Relaxed crystal structures

AgRuS3 (P3m1), relaxed in r2SCAN+rVV10:
{"group": "P3m1", "cell": {"a": 3.686, "c": 7.471}, "sites": [["Ag", "1a", 0, 0, 0], ["Ru", "1a", 0, 0, 0.3959], ["S", "1b", "1/3", "2/3", 0.5404], ["S", "1b", "1/3", "2/3", 0.8145], ["S", "1c", "2/3", "1/3", 0.2401]]}

AgRuS3 (R-3c), relaxed in r2SCAN+rVV10:
{"group": "R-3c", "cell": {"a": 6.691, "c": 26.75}, "sites": [["Ag", "12c", 0, 0, 0.0504], ["Ru", "12c", 0, 0, 0.1646], ["S", "36f", 0.3756, 0.0202, 0.042]]}

CuRuS3 (R-3c), relaxed in r2SCAN+rVV10:
{"group": "R-3c", "cell": {"a": 6.39, "c": 26.995}, "sites": [["Cu", "12c", 0, 0, 0.0458], ["Ru", "12c", 0, 0, 0.1647], ["S", "36f", 0.3523, 0.0139, 0.0425]]}

AgRuS3 (Pca21), relaxed in r2SCAN+rVV10:
{"group": "Pca2_1", "cell": {"a": 5.686, "b": 10.446, "c": 5.707}, "sites": [["Ru", "4a", 0.5055, 0.1353, 0], ["S", "4a", 0.3894, 0.0774, 0.3941], ["S", "4a", 0.6087, 0.1886, 0.6164], ["S", "4a", 0.4481, 0.3526, 0.069], ["Ag", "4a", 0.7563, 0.4731, 0.8229]]}

AgRuS3 (Pca21), relaxed in r2SCAN+rVV10:
{"group": "Pca2_1", "cell": {"a": 5.719, "b": 19.851, "c": 5.704}, "sites": [["Ru", "4a", 0.4995, 0.0703, -0.0073], ["S", "4a", 0.3868, 0.0389, 0.3794], ["S", "4a", 0.6114, 0.1011, 0.6035], ["Ru", "4a", -0.0057, 0.2119, 0], ["S", "4a", 0.3883, 0.1817, 0.1058], ["S", "4a", 0.6189, 0.2387, 0.8782], ["S", "4a", 0.4042, 0.323, 0.398], ["S", "4a", 0.546, 0.4098, 0.5979], ["Ag", "4a", 0.5308, 0.3596, 1.0017], ["Ag", "4a", 0.2078, 0.4826, 0.3992]]}

AgRuS3 (Pca21), relaxed in r2SCAN+rVV10:
{"group": "Pca2_1", "cell": {"a": 5.702, "b": 40.916, "c": 5.677}, "sites": [["Ru", "4a", 0.5, 0.0342, -0.0071], ["S", "4a", 0.3872, 0.0189, 0.3806], ["S", "4a", 0.6128, 0.0495, 0.6053], ["Ru", "4a", 0, 0.1026, -0.0071], ["S", "4a", 0.3871, 0.0873, 0.1053], ["S", "4a", 0.6126, 0.1179, 0.8806], ["Ru", "4a", 0.4995, 0.1709, -0.0074], ["S", "4a", 0.3867, 0.1557, 0.3794], ["S", "4a", 0.6117, 0.1859, 0.6036], ["Ru", "4a", 0.9933, 0.2396, 0], ["S", "4a", 0.3877, 0.225, 0.1051], ["S", "4a", 0.6163, 0.253, 0.8789], ["S", "4a", 0.4093, 0.2936, 0.3935], ["S", "4a", 0.5618, 0.3333, 0.5874], ["Ag", "4a", 0.5132, 0.3132, -0.0065], ["Ag", "4a", 0.2375, 0.3726, 0.1978], ["Ag", "4a", 0.8311, 0.3842, 0.4783], ["S", "4a", 0.0181, 0.4182, 0.8351], ["S", "4a", 1.0039, 0.4551, 0.5731], ["Ag", "4a", 0.7473, 0.4998, 0.1809]]}

AgRuS3 (P21), no spin, relaxed in r2SCAN+rVV10:
{"group": "P2_1", "cell": {"a": 5.655, "b": 5.657, "c": 41.778, "beta": 89.94}, "sites": [["Ru", "2a", 0.4998, -0.0055, 0.0335], ["Ru", "2a", -0.0003, 0.4945, 0.0335], ["S", "2a", 0.3874, 0.3821, 0.0185], ["S", "2a", 0.1124, 0.8821, 0.0185], ["S", "2a", 0.6122, 0.607, 0.0486], ["S", "2a", 0.8871, 0.107, 0.0486], ["Ru", "2a", -0.0008, -0.0053, 0.1006], ["Ru", "2a", 0.4992, 0.4946, 0.1006], ["S", "2a", 0.3868, 0.107, 0.0856], ["S", "2a", 0.1119, 0.607, 0.0856], ["S", "2a", 0.6115, 0.8822, 0.1157], ["S", "2a", 0.8868, 0.3821, 0.1157], ["Ru", "2a", 0.4982, -0.0055, 0.1676], ["Ru", "2a", -0.0008, 0.4945, 0.1676], ["S", "2a", 0.3859, 0.3814, 0.1527], ["S", "2a", 0.1118, 0.8813, 0.1527], ["S", "2a", 0.6096, 0.6056, 0.1824], ["S", "2a", 0.8876, 0.1053, 0.1826], ["Ru", "2a", 0.9949, 0, 0.2354], ["Ru", "2a", 0.5008, 0.5, 0.2353], ["S", "2a", 0.3883, 0.1063, 0.2205], ["S", "2a", 0.1073, 0.6069, 0.2205], ["S", "2a", 0.6134, 0.8815, 0.2485], ["S", "2a", 0.8818, 0.3815, 0.2484], ["S", "2a", 0.3925, 0.4144, 0.2877], ["S", "2a", 0.0954, 0.913, 0.2891], ["S", "2a", 0.5615, 0.5932, 0.3242], ["S", "2a", 0.9195, 0.0942, 0.3245], ["Ag", "2a", 0.5008, 0.0167, 0.3095], ["Ag", "2a", 0.9835, 0.5153, 0.3098], ["Ag", "2a", 0.3217, 0.4067, 0.3692], ["Ag", "2a", 0.9652, 1.0042, 0.3888], ["S", "2a", 0.4971, 0.0189, 0.3851], ["S", "2a", -0.0665, 0.5573, 0.3854], ["Ag", "2a", 0.3312, 0.926, 0.4383], ["Ag", "2a", 0.6495, 0.3296, 0.4247], ["Ag", "2a", 0.1373, 0.4719, 0.4356], ["S", "2a", 0.4945, 0.578, 0.4683], ["S", "2a", -0.0422, 0.0822, 0.4611], ["Ag", "2a", 0.2147, 0.2983, 0.4992]]}

AgRuS3 (P21), relaxed in r2SCAN+rVV10:
{"group": "P2_1", "cell": {"a": 5.678, "b": 5.673, "c": 41.493, "beta": 86.75}, "sites": [["Ru", "2a", 0.486, -0.005, 0.0338], ["Ru", "2a", -0.014, 0.495, 0.0338], ["S", "2a", 0.3796, 0.3826, 0.0187], ["S", "2a", 0.1049, 0.8826, 0.0187], ["S", "2a", 0.5924, 0.6075, 0.0489], ["S", "2a", 0.8671, 0.1075, 0.0489], ["Ru", "2a", -0.0419, -0.0049, 0.1014], ["Ru", "2a", 0.4581, 0.4951, 0.1014], ["S", "2a", 0.3516, 0.1075, 0.0863], ["S", "2a", 0.0771, 0.6075, 0.0863], ["S", "2a", 0.5642, 0.8826, 0.1166], ["S", "2a", 0.8393, 0.3826, 0.1165], ["Ru", "2a", 0.4297, -0.0051, 0.169], ["Ru", "2a", -0.0692, 0.4949, 0.1689], ["S", "2a", 0.3233, 0.3817, 0.1539], ["S", "2a", 0.0496, 0.8818, 0.1539], ["S", "2a", 0.5351, 0.6058, 0.1839], ["S", "2a", 0.8129, 0.106, 0.1838], ["Ru", "2a", 0.8983, 0, 0.2369], ["Ru", "2a", 0.406, 0.5018, 0.2371], ["S", "2a", 0.2983, 0.1072, 0.2224], ["S", "2a", 0.0182, 0.607, 0.2221], ["S", "2a", 0.5128, 0.8825, 0.2505], ["S", "2a", 0.7805, 0.3812, 0.2501], ["S", "2a", 0.281, 0.4125, 0.2907], ["S", "2a", -0.0151, 0.9115, 0.2898], ["S", "2a", 0.4452, 0.5904, 0.3272], ["S", "2a", 0.801, 0.0976, 0.3262], ["Ag", "2a", 0.3849, 0.0132, 0.3126], ["Ag", "2a", 0.8686, 0.5177, 0.3108], ["Ag", "2a", 0.3873, 0.3202, 0.3734], ["Ag", "2a", 0.0088, 0.9765, 0.3735], ["S", "2a", 0.2682, 0.0496, 0.4182], ["S", "2a", 0.8993, 0.532, 0.3871], ["Ag", "2a", 0.7022, 0.2772, 0.4277], ["Ag", "2a", 0.1822, 0.4916, 0.4345], ["Ag", "2a", 0.5813, 0.7785, 0.4061], ["S", "2a", 0.1515, 0.6961, 0.4862], ["S", "2a", 0.668, 0.036, 0.4777], ["Ag", "2a", 0.2606, 0.1233, 0.4962]]}

AgRuS3 (Pnma), relaxed in r2SCAN+rVV10:
{"group": "Pbnm", "cell": {"a": 5.797, "b": 5.82, "c": 10.102}, "sites": [["Ru", "4a", 0, 0, 0], ["S", "8d", 0.6207, 0.8759, 0.0333], ["S", "4c", 0.4127, 0.4185, 0.25], ["Ag", "4c", 0.8286, 0.5801, 0.25]]}

AgS (Cmce), relaxed in r2SCAN+rVV10:
{"group": "Cmce", "cell": {"a": 7.263, "b": 5.639, "c": 8.067}, "sites": [["Ag", "8e", 0.25, 0.1386, 0.25], ["S", "8f", 0, 0.1706, 0.0565]]}

AgRuS3 (P21/c), relaxed in r2SCAN+rVV10:
{"group": "P2_1/c", "cell": {"a": 30.656, "b": 5.661, "c": 5.701, "beta": 89.72}, "sites": [["Ag", "4e", 0.0068, 0.2283, 0.3459], ["Ag", "4e", 0.0782, 0.5385, 0.6159], ["Ag", "4e", 0.1703, 0.0091, 0.7218], ["Ru", "4e", 0.2705, 0.0033, 0.2024], ["Ru", "4e", 0.3627, 0.5005, 0.1935], ["Ru", "4e", 0.4533, -0.0008, 0.1833], ["S", "4e", 0.0628, 0.5009, 0.1777], ["S", "4e", 0.1496, 0.0735, 0.302], ["S", "4e", 0.198, 0.6013, 0.6177], ["S", "4e", 0.2528, 0.1158, 0.5832], ["S", "4e", 0.2906, 0.6095, 0.3081], ["S", "4e", 0.3423, 0.1112, 0.3056], ["S", "4e", 0.3825, 0.6132, 0.5806], ["S", "4e", 0.4339, 0.1135, 0.5735], ["S", "4e", 0.4734, 0.6165, 0.3037]]}
